Relaxed structures from a DFT study of Co on Ga's site in GaP (F-43m)

They can include metastable forms and reference structures, such as a clean host or a free molecule. Learned potentials proposed many of the starting structures, and made any amorphous part.

A periodic cell (CoGa127P128, charge -1, net moment 3 μB), relaxed in r2SCAN:
256
Lattice="-10.9039 10.9039 10.9039 10.9039 -10.9039 10.9039 10.9039 10.9039 -10.9039" pbc="T T T"
Ga 10.927 8.202 -8.202
Ga 8.201 10.928 -8.202
P 6.816 6.817 -6.817
P 12.264 6.818 -6.817
P 9.542 9.543 -6.825
P 6.817 12.265 -6.817
Ga 5.454 5.455 -5.455
Ga 10.906 5.455 -5.455
Ga 8.184 8.186 -5.461
Ga 5.454 10.907 -5.455
P 6.814 4.09 -4.089
P 12.266 4.089 -4.088
P 4.089 6.815 -4.089
P 9.54 6.817 -4.091
P 6.815 9.541 -4.091
P 4.088 12.267 -4.088
Ga 5.446 2.727 -2.727
Ga 10.904 2.726 -2.725
Ga 16.365 2.718 -2.718
Ga 2.726 5.447 -2.727
Ga 8.178 5.454 -2.728
Ga 13.631 5.45 -2.725
Ga 5.453 8.179 -2.728
Ga 10.904 8.179 -2.729
Ga 2.725 10.905 -2.725
Ga 8.178 10.906 -2.729
Ga 5.449 13.633 -2.725
Ga 2.717 16.366 -2.718
P 6.81 1.363 -1.362
P 12.267 1.363 -1.362
P 17.729 1.361 -1.36
P 4.085 4.086 -1.36
P 9.539 4.089 -1.363
P 14.994 4.087 -1.362
P 1.361 6.811 -1.362
P 6.814 6.815 -1.363
P 12.266 6.815 -1.363
P 4.088 9.54 -1.363
P 9.54 9.541 -1.364
P 1.361 12.268 -1.362
P 6.814 12.267 -1.363
P 4.086 14.996 -1.362
P 1.36 17.73 -1.36
P 1.318 1.319 -1.319
Co -0.001 0 0.001
Ga 5.438 0 0.001
Ga 10.903 0 0.001
Ga 16.367 0 0.001
Ga 2.7 2.702 -0.024
Ga 8.173 2.725 -0.001
Ga 13.632 2.725 0.002
Ga -0.001 5.439 0.001
Ga 5.447 5.448 -0.003
Ga 10.903 5.452 0.001
Ga 2.724 8.174 -0.001
Ga 8.177 8.178 0
Ga -0.001 10.904 0.001
Ga 5.451 10.904 0.001
Ga 2.724 13.634 0.002
Ga -0.001 16.369 0.001
P 1.318 -1.319 1.32
P -1.321 1.319 1.32
P 6.81 -1.363 1.363
P 12.267 -1.363 1.363
P 17.729 -1.361 1.362
P 4.077 1.361 1.362
P 9.538 1.363 1.363
P 14.996 1.363 1.363
P 1.36 4.078 1.362
P 6.811 4.087 1.363
P 12.266 4.089 1.364
P -1.364 6.811 1.363
P 4.086 6.812 1.363
P 9.539 6.815 1.364
P 1.361 9.54 1.363
P 6.814 9.541 1.364
P -1.364 12.268 1.363
P 4.088 12.267 1.364
P 1.361 14.997 1.363
P -1.362 17.73 1.362
Ga 5.446 -2.727 2.728
Ga 10.904 -2.726 2.726
Ga 16.365 -2.718 2.719
Ga 2.7 -0.025 2.702
Ga 8.173 -0.002 2.726
Ga 13.632 0.002 2.726
Ga -0.026 2.702 2.702
Ga 5.441 2.718 2.719
Ga 10.902 2.726 2.726
Ga 16.36 2.727 2.728
Ga -2.728 5.447 2.728
Ga 2.717 5.442 2.719
Ga 8.174 5.45 2.726
Ga 13.628 5.454 2.729
Ga -0.003 8.174 2.726
Ga 5.449 8.175 2.726
Ga 10.901 8.179 2.73
Ga -2.727 10.905 2.726
Ga 2.725 10.903 2.726
Ga 8.178 10.902 2.73
Ga 0 13.634 2.726
Ga 5.453 13.629 2.729
Ga -2.72 16.366 2.719
Ga 2.726 16.361 2.728
P 6.814 -4.09 4.09
P 12.266 -4.089 4.09
P 4.085 -1.361 4.087
P 9.539 -1.363 4.09
P 14.994 -1.363 4.088
P 1.36 1.361 4.079
P 6.811 1.363 4.088
P 12.266 1.363 4.09
P -1.362 4.086 4.087
P 4.085 4.086 4.087
P 9.54 4.089 4.09
P 14.992 4.09 4.09
P -4.091 6.815 4.09
P 1.362 6.812 4.088
P 6.813 6.814 4.089
P 12.266 6.817 4.092
P -1.365 9.54 4.09
P 4.088 9.541 4.09
P 9.54 9.541 4.093
P -4.09 12.267 4.09
P 1.362 12.267 4.09
P 6.815 12.267 4.092
P -1.364 14.996 4.088
P 4.088 14.993 4.09
Ga 2.726 -2.727 5.448
Ga -0.001 0 5.44
Ga 5.447 -0.003 5.449
Ga -2.728 2.727 5.448
Ga 2.717 2.718 5.443
Ga -0.005 5.449 5.449
Ga 5.448 5.449 5.449
Ga 5.454 -5.455 5.456
Ga 10.906 -5.455 5.456
Ga 8.178 -2.729 5.454
Ga 13.631 -2.725 5.451
Ga 10.903 0 5.453
Ga 8.174 2.725 5.451
Ga 13.628 2.729 5.454
Ga -5.456 5.455 5.456
Ga 10.899 5.455 5.456
Ga -2.73 8.179 5.454
Ga 2.724 8.175 5.451
Ga 8.175 8.177 5.458
Ga -5.457 10.907 5.456
Ga -0.001 10.904 5.453
Ga 5.454 10.9 5.456
Ga -2.726 13.633 5.451
Ga 2.728 13.629 5.454
P 6.816 -6.817 6.818
P 12.263 -6.818 6.819
P 4.088 -4.09 6.816
P 9.54 -4.092 6.817
P 1.361 -1.363 6.812
P 6.814 -1.363 6.816
P 12.266 -1.364 6.815
P -1.364 1.363 6.812
P 4.086 1.363 6.813
P 9.539 1.364 6.815
P -4.091 4.09 6.816
P 1.362 4.087 6.813
P 6.813 4.089 6.815
P 12.266 4.092 6.817
P -6.819 6.818 6.818
P -1.364 6.815 6.816
P 4.088 6.814 6.815
P 9.542 6.818 6.818
P -4.093 9.541 6.817
P 1.362 9.541 6.815
P 6.817 9.543 6.818
P -6.819 12.265 6.819
P -1.365 12.267 6.815
P 4.09 12.267 6.817
Ga 10.927 -8.202 8.203
Ga 8.184 -5.462 8.186
Ga 5.453 -2.729 8.179
Ga 10.904 -2.73 8.179
Ga 2.724 -0.002 8.175
Ga 8.177 -0.001 8.179
Ga -0.003 2.725 8.175
Ga 5.449 2.725 8.176
Ga 10.901 2.73 8.179
Ga -2.73 5.454 8.179
Ga 2.724 5.45 8.176
Ga 8.175 5.457 8.177
Ga -5.463 8.186 8.186
Ga -0.002 8.178 8.179
Ga 5.456 8.177 8.177
Ga 10.878 8.202 8.203
Ga -8.204 10.929 8.203
Ga -2.731 10.906 8.179
Ga 2.728 10.902 8.179
Ga 8.201 10.879 8.203
P 9.542 -6.826 9.543
P 6.815 -4.092 9.542
P 4.088 -1.363 9.541
P 9.54 -1.364 9.542
P 1.361 1.363 9.54
P 6.814 1.364 9.541
P -1.365 4.089 9.541
P 4.088 4.089 9.541
P 9.54 4.093 9.542
P -4.093 6.817 9.542
P 1.362 6.815 9.541
P 6.817 6.818 9.544
P -6.827 9.543 9.543
P -1.365 9.541 9.542
P 4.092 9.541 9.542
P 9.583 9.584 9.585
Ga 8.201 -8.202 10.929
Ga 5.454 -5.455 10.908
Ga 2.725 -2.726 10.905
Ga 8.178 -2.73 10.906
Ga -0.001 0 10.905
Ga 5.451 0 10.905
Ga -2.727 2.726 10.905
Ga 2.725 2.726 10.904
Ga 8.178 2.73 10.903
Ga -5.457 5.455 10.908
Ga -0.001 5.452 10.905
Ga 5.454 5.455 10.901
Ga -8.204 8.202 10.929
Ga -2.731 8.179 10.906
Ga 2.728 8.179 10.903
Ga 8.201 8.202 10.88
P 6.817 -6.818 12.265
P 4.088 -4.089 12.268
P 1.361 -1.363 12.269
P 6.814 -1.364 12.268
P -1.364 1.363 12.269
P 4.088 1.363 12.268
P -4.09 4.089 12.268
P 1.362 4.089 12.268
P 6.815 4.092 12.267
P -6.819 6.818 12.265
P -1.365 6.815 12.268
P 4.09 6.816 12.267
Ga 5.449 -2.725 13.633
Ga 2.724 0.002 13.634
Ga 0 2.725 13.634
Ga 5.453 2.729 13.63
Ga -2.726 5.45 13.633
Ga 2.728 5.454 13.63
P 4.086 -1.363 14.996
P 1.361 1.363 14.997
P -1.364 4.087 14.996
P 4.088 4.09 14.993
Ga 2.717 -2.718 16.366
Ga -0.001 0 16.369
Ga -2.72 2.718 16.366
Ga 2.726 2.727 16.362
P 1.36 -1.361 17.73
P -1.362 1.361 17.73
